Relaxed structures from a DFT study of interstitial Na at the inversion domain boundary of the type IDB* on (10-10) in AlN (P63mc)

They can include metastable forms and reference structures, such as a clean host or a free molecule. Learned potentials proposed many of the starting structures, and made any amorphous part.

A guest at one site (Al168N168Na, charge +1), relaxed in r2SCAN:
337
Lattice="9.3213 0 0 0 9.9579 0 0 0 37.7299" pbc="T T T"
N 3.111 3.048 0.848
N 6.21 3.048 0.848
Al 0 4.946 0.84
Al 3.109 4.946 0.839
Al 6.212 4.946 0.839
N 0 8.027 0.848
N 3.11 8.026 0.846
N 6.211 8.026 0.846
Al 0 9.927 0.83
Al 3.114 9.925 0.83
Al 6.207 9.925 0.83
N 0 3.047 0.851
N 1.561 0.559 1.726
N 7.76 0.559 1.726
Al 1.558 2.458 1.725
Al 4.66 2.455 1.736
Al 7.763 2.458 1.725
N 1.555 5.536 1.745
N 7.766 5.536 1.745
Al 1.556 7.433 1.723
Al 4.66 7.434 1.732
Al 7.765 7.433 1.723
N 4.66 0.555 1.753
N 4.66 5.535 1.752
N 4.66 3.039 3.546
N 1.566 3.051 3.531
N 7.755 3.051 3.531
Al 1.562 4.947 3.527
Al 4.66 4.941 3.535
Al 7.759 4.947 3.527
N 1.557 8.022 3.531
N 4.66 8.025 3.538
N 7.764 8.022 3.531
Al 1.574 9.921 3.494
Al 4.66 9.924 3.54
Al 7.746 9.921 3.494
N 0 0.593 4.331
Al 3.107 2.446 4.426
Al 6.214 2.446 4.426
Al 0 2.489 4.383
N 0 5.52 4.437
N 3.108 5.53 4.448
N 6.213 5.53 4.448
Al 0 7.416 4.391
Al 3.113 7.428 4.414
Al 6.208 7.428 4.414
N 3.099 0.546 4.451
N 6.222 0.546 4.451
Al 0 0.066 6.054
N 0 3.027 6.214
N 3.109 3.033 6.235
N 6.212 3.033 6.235
Al 0 4.913 6.223
Al 3.121 4.918 6.235
Al 6.2 4.918 6.235
N 0 8.028 6.184
N 3.111 8.021 6.225
N 6.209 8.021 6.225
Al 3.098 9.917 6.253
Al 6.223 9.917 6.253
Al 1.591 7.352 7.039
Al 7.73 7.352 7.039
N 1.518 0.545 7.131
N 4.66 0.532 7.126
N 7.803 0.545 7.131
Al 1.552 2.474 7.104
Al 4.66 2.454 7.109
Al 7.769 2.474 7.104
N 1.554 5.478 7.116
N 4.66 5.519 7.119
N 7.767 5.478 7.116
Al 4.66 7.441 7.102
Na 0 9.023 8.056
Al 4.66 0.648 9.009
N 1.554 2.612 8.994
N 4.66 2.57 8.992
N 7.767 2.612 8.994
Al 1.552 5.614 9.007
Al 4.66 5.635 9.002
Al 7.769 5.614 9.007
N 1.518 7.544 8.98
N 7.803 7.544 8.98
N 4.66 7.557 8.985
Al 1.591 0.737 9.072
Al 7.73 0.737 9.072
N 0 0.062 9.927
N 3.111 0.068 9.885
N 6.209 0.068 9.885
Al 0 3.176 9.888
Al 3.121 3.171 9.876
Al 6.2 3.171 9.876
N 0 5.062 9.897
N 3.109 5.056 9.876
N 6.212 5.056 9.876
Al 3.098 8.13 9.858
Al 6.223 8.13 9.858
Al 0 8.022 10.057
Al 0 0.672 11.72
Al 3.113 0.66 11.697
Al 6.208 0.66 11.697
N 0 2.569 11.674
N 3.108 2.558 11.663
N 6.213 2.558 11.663
Al 0 5.6 11.728
Al 3.107 5.643 11.685
Al 6.213 5.643 11.685
N 3.099 7.543 11.66
N 6.222 7.543 11.66
N 0 7.496 11.78
N 1.557 0.067 12.58
N 4.66 0.064 12.573
N 7.764 0.067 12.58
Al 1.562 3.141 12.584
Al 4.66 3.148 12.576
Al 7.759 3.141 12.584
N 1.566 5.038 12.58
N 7.755 5.038 12.58
N 4.66 5.05 12.565
Al 1.574 8.126 12.617
Al 4.66 8.122 12.57
Al 7.746 8.126 12.617
Al 1.556 0.655 14.388
Al 4.66 0.654 14.379
Al 7.765 0.655 14.388
N 1.555 2.552 14.366
N 4.66 2.554 14.359
N 7.766 2.552 14.366
Al 1.558 5.63 14.386
Al 4.66 5.633 14.375
Al 7.763 5.63 14.386
N 1.561 7.53 14.385
N 4.66 7.533 14.358
N 7.76 7.53 14.385
N 0 0.061 15.263
N 3.11 0.063 15.264
N 6.211 0.063 15.264
Al 0 3.142 15.271
Al 3.109 3.142 15.272
Al 6.212 3.142 15.272
N 0 5.041 15.26
N 3.111 5.04 15.263
N 6.21 5.04 15.263
Al 0 8.12 15.281
Al 3.114 8.122 15.281
Al 6.207 8.122 15.281
Al 0 0.651 17.067
Al 3.108 0.652 17.067
Al 6.213 0.652 17.067
N 0 2.551 17.053
N 3.108 2.551 17.054
N 6.213 2.551 17.054
Al 0 5.63 17.066
Al 3.109 5.63 17.066
Al 6.212 5.63 17.066
N 0 7.529 17.059
N 3.11 7.529 17.059
N 6.211 7.529 17.059
N 1.554 0.06 17.949
N 7.767 0.06 17.949
N 1.554 5.039 17.948
N 7.767 5.039 17.948
N 4.66 0.061 17.952
Al 1.554 3.14 17.957
Al 4.66 3.14 17.959
Al 7.767 3.14 17.957
N 4.66 5.039 17.951
Al 1.554 8.119 17.96
Al 4.66 8.12 17.965
Al 7.767 8.119 17.96
N 1.553 2.55 19.741
N 4.66 2.549 19.743
N 7.767 2.55 19.741
Al 1.554 5.629 19.75
Al 7.767 5.629 19.75
N 1.554 7.528 19.743
N 4.66 7.528 19.746
N 7.767 7.528 19.743
Al 1.553 0.65 19.75
Al 4.66 0.651 19.752
Al 7.767 0.65 19.75
Al 4.66 5.629 19.751
N 0 0.06 20.636
N 3.107 0.06 20.636
N 6.214 0.06 20.637
Al 0 3.14 20.641
Al 3.107 3.14 20.642
Al 6.214 3.14 20.642
N 0 5.039 20.635
N 3.107 5.039 20.636
N 6.214 5.039 20.636
Al 0 8.119 20.643
Al 3.107 8.119 20.644
Al 6.214 8.119 20.644
Al 0 0.65 22.435
Al 3.107 0.65 22.435
Al 6.214 0.65 22.435
N 0 2.55 22.428
N 3.107 2.55 22.429
N 6.214 2.55 22.429
Al 0 5.628 22.435
Al 3.107 5.628 22.435
Al 6.214 5.628 22.435
N 0 7.529 22.429
N 3.107 7.529 22.43
N 6.214 7.529 22.43
N 1.553 0.061 23.322
N 4.66 0.061 23.323
N 7.768 0.061 23.322
Al 1.553 3.144 23.321
Al 4.66 3.144 23.321
Al 7.768 3.144 23.321
N 1.553 5.04 23.322
N 4.66 5.04 23.322
N 7.768 5.04 23.322
Al 1.553 8.122 23.322
Al 4.66 8.122 23.322
Al 7.768 8.122 23.322
Al 1.553 0.655 25.124
Al 4.66 0.655 25.124
Al 7.768 0.655 25.124
N 1.553 2.544 25.113
N 4.66 2.544 25.113
N 7.768 2.544 25.113
Al 1.553 5.634 25.124
Al 4.66 5.634 25.124
Al 7.768 5.634 25.124
N 1.553 7.523 25.113
N 4.66 7.523 25.113
N 7.768 7.523 25.113
N 0 0.072 25.983
N 3.107 0.072 25.983
N 6.214 0.072 25.983
Al 0 3.131 25.979
Al 3.107 3.131 25.979
Al 6.214 3.131 25.979
N 0 5.051 25.983
N 3.107 5.051 25.983
N 6.214 5.051 25.983
Al 0 8.11 25.98
Al 3.107 8.11 25.98
Al 6.214 8.11 25.98
N 0 3.035 27.858
N 3.107 3.035 27.858
N 6.214 3.035 27.858
Al 0 4.955 27.861
Al 3.107 4.955 27.861
Al 6.214 4.955 27.861
N 0 8.014 27.858
N 3.107 8.014 27.858
N 6.214 8.014 27.858
Al 0 9.934 27.861
Al 3.107 9.934 27.861
Al 6.214 9.934 27.861
N 1.553 0.563 28.727
N 4.66 0.563 28.727
N 7.768 0.563 28.727
Al 1.553 2.452 28.717
Al 4.66 2.452 28.717
Al 7.768 2.452 28.717
N 1.553 5.542 28.728
N 4.66 5.542 28.728
N 7.768 5.542 28.728
Al 1.553 7.431 28.717
Al 4.66 7.431 28.717
Al 7.768 7.431 28.717
N 1.553 3.047 30.518
N 4.66 3.047 30.518
N 7.768 3.047 30.518
Al 1.553 4.943 30.519
Al 4.66 4.943 30.519
Al 7.768 4.943 30.519
N 1.553 8.026 30.518
N 4.66 8.026 30.518
N 7.768 8.026 30.518
Al 1.553 9.922 30.518
Al 4.66 9.922 30.518
Al 7.768 9.922 30.518
N 0 0.558 31.411
N 3.107 0.558 31.41
N 6.214 0.558 31.41
Al 0 2.458 31.406
Al 3.107 2.458 31.405
Al 6.214 2.458 31.405
N 0 5.537 31.412
N 3.107 5.537 31.412
N 6.214 5.537 31.412
Al 0 7.437 31.406
Al 3.107 7.437 31.405
Al 6.214 7.437 31.405
N 0 3.048 33.205
N 3.107 3.048 33.204
N 6.214 3.048 33.204
Al 0 4.947 33.199
Al 3.107 4.947 33.198
Al 6.214 4.947 33.198
N 0 8.027 33.205
N 3.107 8.027 33.204
N 6.214 8.027 33.204
Al 0 9.926 33.198
Al 3.107 9.926 33.196
Al 6.214 9.926 33.196
N 1.554 0.559 34.097
N 4.66 0.559 34.095
N 7.767 0.559 34.097
Al 1.554 2.458 34.091
Al 4.66 2.458 34.089
Al 7.767 2.458 34.091
N 1.553 5.538 34.1
N 4.66 5.538 34.098
N 7.767 5.538 34.1
Al 1.553 7.437 34.091
Al 4.66 7.437 34.089
Al 7.767 7.437 34.091
N 1.554 3.048 35.892
N 4.66 3.049 35.889
N 7.767 3.048 35.892
Al 1.554 4.947 35.883
Al 4.66 4.947 35.882
Al 7.767 4.947 35.883
N 1.554 8.027 35.891
N 4.66 8.027 35.889
N 7.767 8.027 35.891
Al 1.554 9.927 35.88
Al 4.66 9.926 35.876
Al 7.767 9.927 35.88
N 0 0.559 36.781
N 3.11 0.559 36.781
N 6.211 0.559 36.781
Al 0 2.458 36.775
Al 3.109 2.458 36.774
Al 6.212 2.458 36.774
N 0 5.537 36.788
N 3.108 5.537 36.787
N 6.213 5.537 36.787
Al 0 7.436 36.774
Al 3.108 7.436 36.773
Al 6.213 7.436 36.773

A guest at one site (Al168N168Na, charge +1), relaxed in r2SCAN:
337
Lattice="9.3213 0 0 0 9.9579 0 0 0 37.7299" pbc="T T T"
N 3.109 3.036 0.849
N 6.214 3.037 0.85
N 9.32 3.036 0.849
Al 3.128 4.934 0.805
Al 6.214 4.936 0.844
Al 9.301 4.934 0.805
N 3.119 8.023 0.846
N 9.31 8.023 0.846
Al 3.115 9.918 0.84
Al 6.214 9.912 0.845
Al 9.314 9.918 0.84
N 6.214 8.011 0.858
N 1.554 5.568 1.643
Al 1.554 2.43 1.721
Al 4.667 2.442 1.733
Al 7.762 2.442 1.733
Al 4.662 7.422 1.743
Al 7.767 7.422 1.743
Al 1.554 7.466 1.705
N 1.554 0.531 1.754
N 4.662 0.543 1.759
N 7.767 0.543 1.759
N 4.656 5.519 1.757
N 7.773 5.519 1.757
Al 1.554 5.046 3.361
N 1.554 3.034 3.514
N 4.673 3.028 3.54
N 7.756 3.028 3.54
Al 4.662 4.931 3.547
Al 7.767 4.931 3.547
N 1.554 7.984 3.54
Al 1.554 9.891 3.539
Al 4.672 9.895 3.542
Al 7.757 9.895 3.542
N 4.664 7.999 3.552
N 7.765 7.999 3.552
Al 3.162 2.378 4.405
Al 6.214 2.437 4.443
Al 9.267 2.378 4.405
Al 3.113 7.419 4.446
Al 9.316 7.419 4.446
N 3.109 0.51 4.454
N 6.214 0.541 4.453
N 9.32 0.51 4.454
N 0.012 5.511 4.461
N 3.096 5.511 4.461
N 6.214 5.514 4.465
Al 6.214 7.416 4.451
Na 1.554 4.078 5.328
N 6.214 3.039 6.248
N 6.214 8.037 6.244
N 3.129 3.046 6.262
N 9.3 3.046 6.262
Al 6.214 4.928 6.265
N 3.114 8 6.253
N 9.315 8 6.253
Al 3.111 9.894 6.267
Al 6.214 9.919 6.255
Al 9.318 9.894 6.267
Al 3.245 5.026 6.362
Al 9.184 5.026 6.362
N 1.554 0.508 7.141
N 4.66 0.523 7.133
N 7.769 0.523 7.133
Al 4.672 2.437 7.135
Al 7.757 2.437 7.135
N 1.554 5.507 7.121
Al 1.554 7.444 7.135
Al 1.554 2.399 7.187
N 4.734 5.565 7.182
N 7.695 5.565 7.182
Al 4.683 7.485 7.155
Al 7.746 7.485 7.155
Al 1.554 0.615 9.046
Al 4.661 0.636 9.029
Al 7.768 0.636 9.029
N 1.554 2.542 9.029
N 4.663 2.558 9.004
N 7.766 2.558 9.004
Al 1.554 5.624 9.029
N 1.554 7.542 9.006
N 4.665 7.561 9.025
N 7.764 7.561 9.025
Al 4.678 5.647 9.064
Al 7.751 5.647 9.064
N 3.11 0.053 9.892
N 6.214 0.064 9.891
N 9.319 0.053 9.892
Al 3.114 3.141 9.887
Al 6.214 3.142 9.887
Al 9.315 3.141 9.887
N 3.11 5.036 9.878
N 6.214 5.035 9.91
N 9.319 5.036 9.878
Al 0.002 8.125 9.895
Al 3.105 8.125 9.895
Al 6.214 8.14 9.906
Al 3.109 0.657 11.697
Al 6.214 0.659 11.698
Al 9.32 0.657 11.697
N 3.11 2.553 11.675
N 6.214 2.554 11.677
N 9.319 2.553 11.675
Al 0.002 5.632 11.696
Al 3.106 5.632 11.696
Al 6.214 5.634 11.711
N 0.001 7.528 11.678
N 3.106 7.528 11.678
N 6.214 7.531 11.685
N 1.554 0.061 12.571
N 4.661 0.062 12.574
N 7.768 0.062 12.574
Al 1.554 3.138 12.58
Al 4.661 3.14 12.583
Al 7.768 3.14 12.583
N 1.554 5.038 12.57
N 4.658 5.04 12.576
N 7.771 5.04 12.576
Al 1.554 8.118 12.584
Al 4.659 8.119 12.586
Al 7.77 8.119 12.586
Al 1.554 0.65 14.376
Al 4.661 0.651 14.378
Al 7.768 0.651 14.378
N 1.554 2.549 14.363
N 4.661 2.549 14.365
N 7.768 2.549 14.365
Al 1.554 5.629 14.376
Al 4.659 5.63 14.38
Al 7.77 5.63 14.38
N 1.554 7.528 14.366
N 4.66 7.528 14.367
N 7.769 7.528 14.367
N 0.001 0.059 15.26
N 3.107 0.059 15.26
N 6.214 0.059 15.26
Al 0.001 3.139 15.269
Al 3.107 3.139 15.269
Al 6.214 3.139 15.269
N 0.001 5.038 15.26
N 3.106 5.038 15.26
N 6.214 5.038 15.26
Al 0.001 8.118 15.27
Al 3.107 8.118 15.27
Al 6.214 8.118 15.27
Al 0 0.649 17.061
Al 3.107 0.649 17.061
Al 6.214 0.649 17.061
N 0 2.548 17.052
N 3.107 2.548 17.052
N 6.214 2.548 17.053
Al 0.001 5.628 17.061
Al 3.107 5.628 17.061
Al 6.214 5.628 17.061
N 0.001 7.527 17.054
N 3.107 7.527 17.054
N 6.214 7.527 17.053
N 1.554 0.058 17.947
N 4.661 0.058 17.947
N 7.768 0.058 17.947
N 1.554 5.037 17.947
N 4.661 5.037 17.947
N 7.768 5.037 17.947
Al 1.554 3.138 17.954
Al 4.661 3.138 17.953
Al 7.768 3.138 17.953
Al 1.554 8.117 17.954
Al 4.661 8.117 17.954
Al 7.768 8.117 17.954
Al 1.554 0.649 19.745
Al 4.661 0.649 19.745
Al 7.768 0.649 19.745
N 1.554 2.548 19.74
N 4.661 2.548 19.74
N 7.768 2.548 19.74
Al 1.554 5.627 19.745
Al 4.661 5.627 19.745
Al 7.768 5.627 19.745
N 1.554 7.527 19.741
N 4.661 7.527 19.74
N 7.768 7.527 19.74
N 0 0.059 20.634
N 3.107 0.059 20.634
N 6.214 0.059 20.634
Al 0 3.139 20.637
Al 3.107 3.139 20.637
Al 6.214 3.139 20.637
N 0 5.038 20.634
N 3.107 5.038 20.634
N 6.214 5.038 20.634
Al 0 8.118 20.637
Al 3.107 8.118 20.637
Al 6.214 8.118 20.637
Al 0 0.648 22.43
Al 3.107 0.648 22.43
Al 6.214 0.648 22.43
N 0 2.549 22.427
N 3.107 2.549 22.427
N 6.214 2.549 22.427
Al 0 5.627 22.43
Al 3.107 5.627 22.43
Al 6.214 5.627 22.43
N 0 7.528 22.427
N 3.107 7.528 22.427
N 6.214 7.528 22.427
N 1.554 0.06 23.321
N 4.661 0.06 23.321
N 7.768 0.06 23.321
Al 1.554 3.143 23.316
Al 4.661 3.143 23.316
Al 7.768 3.143 23.316
N 1.554 5.039 23.32
N 4.661 5.039 23.32
N 7.768 5.039 23.32
Al 1.554 8.122 23.317
Al 4.661 8.122 23.317
Al 7.768 8.122 23.317
Al 1.554 0.655 25.119
Al 4.661 0.655 25.119
Al 7.768 0.655 25.119
N 1.554 2.544 25.111
N 4.661 2.544 25.111
N 7.768 2.544 25.111
Al 1.554 5.634 25.119
Al 4.661 5.634 25.119
Al 7.768 5.634 25.119
N 1.554 7.523 25.111
N 4.661 7.523 25.111
N 7.768 7.523 25.111
N 0 0.072 25.981
N 3.107 0.072 25.981
N 6.214 0.072 25.981
Al 0 3.131 25.975
Al 3.107 3.131 25.975
Al 6.214 3.131 25.975
N 0 5.051 25.981
N 3.107 5.051 25.981
N 6.214 5.051 25.981
Al 0 8.11 25.975
Al 3.107 8.11 25.975
Al 6.214 8.11 25.975
N 0 3.035 27.856
N 3.107 3.035 27.856
N 6.214 3.035 27.856
Al 0 4.954 27.856
Al 3.107 4.954 27.856
Al 6.214 4.955 27.856
N 0 8.014 27.856
N 3.107 8.014 27.856
N 6.214 8.014 27.856
Al 0 9.933 27.857
Al 3.107 9.933 27.857
Al 6.214 9.933 27.857
N 1.554 0.562 28.728
N 4.661 0.562 28.727
N 7.768 0.562 28.727
Al 1.554 2.451 28.713
Al 4.661 2.451 28.712
Al 7.768 2.451 28.712
N 1.554 5.541 28.726
N 4.661 5.541 28.725
N 7.768 5.541 28.725
Al 1.554 7.43 28.713
Al 4.661 7.43 28.712
Al 7.768 7.43 28.712
N 1.554 3.044 30.517
N 4.661 3.044 30.517
N 7.768 3.044 30.517
Al 1.554 4.941 30.515
Al 4.661 4.94 30.513
Al 7.768 4.94 30.513
N 1.554 8.023 30.518
N 4.661 8.023 30.517
N 7.768 8.023 30.517
Al 1.554 9.919 30.516
Al 4.661 9.919 30.516
Al 7.768 9.919 30.516
N 0 0.555 31.412
N 3.107 0.555 31.412
N 6.214 0.555 31.411
Al 0 2.455 31.402
Al 3.107 2.455 31.402
Al 6.214 2.455 31.401
N 0 5.534 31.409
N 3.108 5.534 31.409
N 6.214 5.534 31.407
Al 0 7.434 31.402
Al 3.107 7.434 31.402
Al 6.214 7.434 31.401
N 0 3.043 33.205
N 3.108 3.043 33.205
N 6.214 3.043 33.203
Al -0.001 4.942 33.193
Al 3.108 4.942 33.193
Al 6.214 4.942 33.189
N 0 8.022 33.205
N 3.108 8.022 33.205
N 6.214 8.023 33.203
Al 0 9.921 33.197
Al 3.108 9.921 33.197
Al 6.214 9.921 33.195
N 1.554 0.553 34.101
N 4.662 0.553 34.1
N 7.767 0.553 34.1
Al 1.554 2.452 34.088
Al 4.662 2.452 34.087
Al 7.767 2.452 34.087
N 1.554 5.533 34.094
N 4.664 5.533 34.093
N 7.765 5.533 34.093
Al 1.554 7.432 34.088
Al 4.663 7.432 34.087
Al 7.766 7.432 34.087
N 1.554 3.042 35.892
N 4.663 3.04 35.891
N 7.766 3.04 35.891
Al 1.554 4.941 35.872
Al 4.667 4.939 35.871
Al 7.762 4.939 35.871
N 1.554 8.02 35.894
N 4.664 8.021 35.891
N 7.765 8.021 35.891
Al 1.554 9.919 35.883
Al 4.663 9.919 35.882
Al 7.766 9.919 35.882
N 6.214 0.549 36.794
N -0.001 0.551 36.789
N 3.108 0.551 36.789
Al 3.109 2.448 36.77
Al 6.214 2.448 36.775
Al 9.32 2.448 36.77
N 3.115 5.531 36.768
N 6.214 5.528 36.791
N 9.314 5.531 36.768
Al 3.112 7.431 36.77
Al 6.214 7.429 36.779
Al 9.317 7.431 36.77

A guest at one site (Al168N168Na, charge +1), relaxed in r2SCAN:
337
Lattice="9.3213 0 0 0 9.9579 0 0 0 37.7299" pbc="T T T"
Al 0.001 4.94 0.849
Al 3.108 4.94 0.848
Al 6.215 4.94 0.849
Al 0.001 9.919 0.849
Al 3.108 9.919 0.848
Al 6.215 9.919 0.849
N 0.001 3.041 0.856
N 3.108 3.041 0.855
N 6.215 3.041 0.856
N 0.001 8.02 0.856
N 3.108 8.02 0.856
N 6.215 8.02 0.856
N 1.554 0.551 1.749
N 4.661 0.551 1.749
N 7.768 0.551 1.75
Al 1.555 2.45 1.74
Al 4.66 2.45 1.74
Al 7.768 2.45 1.741
N 1.554 5.53 1.75
N 4.661 5.53 1.75
N 7.768 5.53 1.749
Al 1.554 7.429 1.742
Al 4.661 7.429 1.742
Al 7.768 7.429 1.742
N 1.555 3.04 3.541
N 4.66 3.04 3.541
N 7.768 3.039 3.542
Al 1.554 4.94 3.535
Al 4.661 4.94 3.535
Al 7.768 4.94 3.534
N 1.554 8.018 3.543
N 4.661 8.018 3.543
N 7.768 8.018 3.544
Al 1.555 9.918 3.534
Al 4.66 9.918 3.534
Al 7.768 9.919 3.535
N 0.002 0.549 4.436
N 3.108 0.549 4.439
N 6.213 0.549 4.436
Al 0.003 2.445 4.418
Al 3.108 2.446 4.421
Al 6.212 2.445 4.418
N 0 5.528 4.436
N 3.108 5.528 4.439
N 6.215 5.528 4.436
Al 0.001 7.424 4.421
Al 3.108 7.425 4.423
Al 6.214 7.424 4.421
N 0.004 3.044 6.223
N 3.107 3.045 6.229
N 6.211 3.044 6.223
Al 0 4.934 6.223
Al 3.107 4.934 6.226
Al 6.215 4.934 6.223
N 0.002 8.022 6.228
N 3.107 8.024 6.23
N 6.213 8.022 6.228
Al 0.003 9.91 6.223
Al 3.107 9.914 6.227
Al 6.212 9.91 6.223
N 1.554 0.538 7.103
N 4.661 0.538 7.103
N 7.768 0.532 7.089
Al 1.555 2.458 7.081
Al 4.66 2.458 7.081
Al 7.768 2.451 7.061
N 1.552 5.516 7.099
N 4.662 5.516 7.099
N 7.768 5.516 7.099
Al 1.554 7.437 7.083
Al 4.661 7.437 7.083
Al 7.768 7.437 7.081
N 7.768 2.554 8.941
Al 1.552 0.639 8.969
Al 4.663 0.639 8.969
Al 7.768 0.632 8.954
N 1.554 2.56 8.979
N 4.661 2.56 8.979
Al 1.548 5.618 8.963
Al 4.666 5.618 8.963
Al 7.768 5.619 8.965
N 1.556 7.536 8.978
N 4.659 7.536 8.978
N 7.768 7.532 8.975
N 6.218 0.046 9.839
N 9.318 0.046 9.839
Al 3.107 3.148 9.828
Al 6.231 3.145 9.791
Al 9.305 3.145 9.791
N 3.107 5.039 9.838
Al 3.107 8.138 9.82
Al 6.216 8.118 9.825
Al 9.32 8.118 9.825
N 3.107 0.065 9.853
N 6.217 5.032 9.852
N 9.319 5.032 9.852
Al 6.239 0.614 11.626
Al 9.297 0.614 11.626
Al 3.107 0.657 11.641
N 6.286 2.51 11.586
N 9.25 2.51 11.586
Al 3.107 5.7 11.58
Al 6.225 5.652 11.635
Al 9.311 5.652 11.635
N 0.001 7.546 11.646
N 6.214 7.546 11.646
N 3.107 7.569 11.645
N 3.107 2.568 11.66
N 1.547 0.092 12.546
N 4.668 0.092 12.546
Al 1.41 3.042 12.451
Al 4.805 3.042 12.451
Al 7.768 3.15 12.536
N 1.528 5.046 12.535
N 4.686 5.046 12.535
N 7.768 5.048 12.547
Al 1.548 8.144 12.541
Al 4.667 8.144 12.541
N 7.768 0.051 12.557
Al 7.768 8.116 12.55
Na 3.107 4.017 13.457
Al 7.768 0.663 14.347
N 1.565 2.572 14.339
N 4.65 2.572 14.339
N 7.768 2.568 14.332
N 7.768 7.541 14.348
N 1.551 7.574 14.348
N 4.664 7.574 14.348
Al 1.548 0.66 14.353
Al 4.667 0.66 14.353
Al 7.768 5.643 14.35
Al 1.497 5.703 14.387
Al 4.718 5.703 14.387
N 6.218 0.083 15.25
N 9.319 0.083 15.25
N 3.107 0.098 15.261
Al 6.217 3.154 15.255
Al 9.32 3.154 15.255
N 3.107 5.049 15.282
N 6.228 5.055 15.259
N 9.308 5.055 15.259
Al 3.107 8.15 15.263
Al 6.226 8.146 15.261
Al 9.31 8.146 15.261
Al 3.107 3.045 15.435
N 0.005 2.563 17.043
N 6.21 2.563 17.043
N 6.216 7.539 17.042
N 9.32 7.539 17.042
N 3.107 7.55 17.046
Al 3.107 0.618 17.094
Al 6.216 0.66 17.058
Al 9.32 0.66 17.058
Al 6.22 5.64 17.066
Al 9.316 5.64 17.066
Al 3.107 5.652 17.076
N 3.107 2.517 17.153
N 7.768 0.071 17.943
N 1.543 0.059 17.954
N 4.672 0.059 17.954
Al 1.534 3.149 17.994
Al 4.681 3.149 17.994
Al 7.768 3.146 17.957
N 1.552 5.046 17.95
N 4.663 5.046 17.95
N 7.768 5.045 17.95
Al 1.546 8.122 17.961
Al 4.669 8.122 17.961
Al 7.768 8.128 17.956
N 7.768 2.553 19.739
N 1.553 7.53 19.741
N 4.662 7.53 19.741
N 7.768 7.532 19.737
Al 1.549 0.65 19.761
Al 4.665 0.65 19.761
Al 7.768 0.652 19.752
N 1.547 2.55 19.761
N 4.668 2.55 19.761
Al 1.553 5.633 19.76
Al 4.662 5.633 19.76
Al 7.768 5.633 19.756
N 3.107 0.062 20.636
N 6.218 0.06 20.64
N 9.318 0.06 20.64
N 3.107 5.039 20.638
N 6.216 5.041 20.639
N 9.32 5.041 20.639
Al 3.107 8.12 20.647
Al 6.216 8.12 20.648
Al 9.32 8.12 20.648
Al 3.107 3.14 20.657
Al 6.221 3.142 20.658
Al 9.316 3.142 20.658
Al 3.108 0.647 22.444
Al 6.216 0.647 22.445
Al 9.32 0.647 22.445
N 3.108 2.548 22.436
N 6.217 2.548 22.437
N 9.319 2.548 22.437
Al 0 5.628 22.445
Al 3.108 5.627 22.444
Al 6.215 5.628 22.445
N 0 7.527 22.43
N 3.108 7.527 22.429
N 6.215 7.527 22.43
N 1.554 0.058 23.325
N 4.661 0.058 23.325
N 7.768 0.057 23.328
Al 1.553 3.14 23.333
Al 4.662 3.14 23.333
Al 7.768 3.141 23.337
N 1.554 5.037 23.326
N 4.661 5.037 23.326
N 7.768 5.037 23.328
Al 1.554 8.119 23.329
Al 4.661 8.119 23.329
Al 7.768 8.119 23.331
Al 1.554 0.649 25.134
Al 4.661 0.649 25.134
Al 7.768 0.649 25.135
N 1.554 2.539 25.118
N 4.661 2.539 25.118
N 7.768 2.538 25.12
Al 1.554 5.629 25.134
Al 4.661 5.629 25.134
Al 7.768 5.629 25.135
N 1.554 7.518 25.115
N 4.661 7.518 25.115
N 7.768 7.518 25.117
N 0.001 0.065 25.988
N 3.108 0.065 25.987
N 6.214 0.065 25.988
Al 0.001 3.124 25.992
Al 3.108 3.124 25.99
Al 6.214 3.124 25.992
N 0.001 5.044 25.988
N 3.108 5.044 25.988
N 6.214 5.044 25.988
Al 0.001 8.103 25.989
Al 3.108 8.103 25.989
Al 6.214 8.103 25.989
N 0.001 3.028 27.864
N 3.108 3.027 27.863
N 6.215 3.028 27.864
Al 0.001 4.948 27.873
Al 3.108 4.947 27.872
Al 6.215 4.948 27.873
N 0.001 8.006 27.863
N 3.108 8.006 27.862
N 6.215 8.006 27.863
Al 0.001 9.926 27.872
Al 3.108 9.926 27.872
Al 6.215 9.926 27.872
N 1.554 0.555 28.734
N 4.661 0.555 28.734
N 7.768 0.555 28.733
Al 1.554 2.444 28.729
Al 4.661 2.444 28.729
Al 7.768 2.444 28.729
N 1.554 5.534 28.734
N 4.661 5.534 28.734
N 7.768 5.534 28.734
Al 1.554 7.423 28.728
Al 4.661 7.423 28.728
Al 7.768 7.423 28.728
N 1.554 3.039 30.524
N 4.661 3.039 30.524
N 7.768 3.039 30.524
Al 1.554 4.936 30.531
Al 4.661 4.936 30.531
Al 7.768 4.936 30.531
N 1.554 8.018 30.524
N 4.661 8.018 30.524
N 7.768 8.018 30.524
Al 1.554 9.915 30.531
Al 4.661 9.915 30.531
Al 7.768 9.915 30.531
N 0.001 0.55 31.418
N 3.108 0.55 31.418
N 6.215 0.55 31.418
Al 0.001 2.451 31.418
Al 3.108 2.451 31.418
Al 6.215 2.451 31.418
N 0.001 5.529 31.418
N 3.108 5.529 31.418
N 6.215 5.529 31.418
Al 0.001 7.43 31.418
Al 3.108 7.43 31.418
Al 6.215 7.43 31.418
N 0 3.041 33.211
N 3.108 3.041 33.211
N 6.215 3.041 33.211
Al 0.001 4.94 33.211
Al 3.108 4.94 33.211
Al 6.215 4.94 33.211
N 0.001 8.02 33.211
N 3.108 8.02 33.211
N 6.215 8.02 33.211
Al 0.001 9.919 33.211
Al 3.108 9.919 33.211
Al 6.215 9.919 33.211
N 1.554 0.552 34.105
N 4.661 0.552 34.105
N 7.768 0.552 34.105
Al 1.554 2.451 34.103
Al 4.661 2.451 34.103
Al 7.768 2.451 34.103
N 1.554 5.531 34.105
N 4.661 5.531 34.105
N 7.768 5.531 34.105
Al 1.554 7.43 34.103
Al 4.661 7.43 34.103
Al 7.768 7.43 34.103
N 1.554 3.042 35.898
N 4.661 3.042 35.898
N 7.768 3.041 35.898
Al 1.554 4.941 35.894
Al 4.661 4.941 35.894
Al 7.768 4.941 35.894
N 1.554 8.02 35.898
N 4.661 8.02 35.898
N 7.768 8.02 35.899
Al 1.554 9.92 35.894
Al 4.661 9.92 35.894
Al 7.768 9.92 35.894
N 0.001 0.552 36.792
N 3.108 0.552 36.792
N 6.215 0.552 36.792
Al 0.001 2.451 36.788
Al 3.108 2.451 36.787
Al 6.215 2.451 36.788
N 0.001 5.531 36.792
N 3.108 5.531 36.792
N 6.215 5.531 36.792
Al 0.001 7.43 36.788
Al 3.108 7.43 36.788
Al 6.215 7.43 36.788
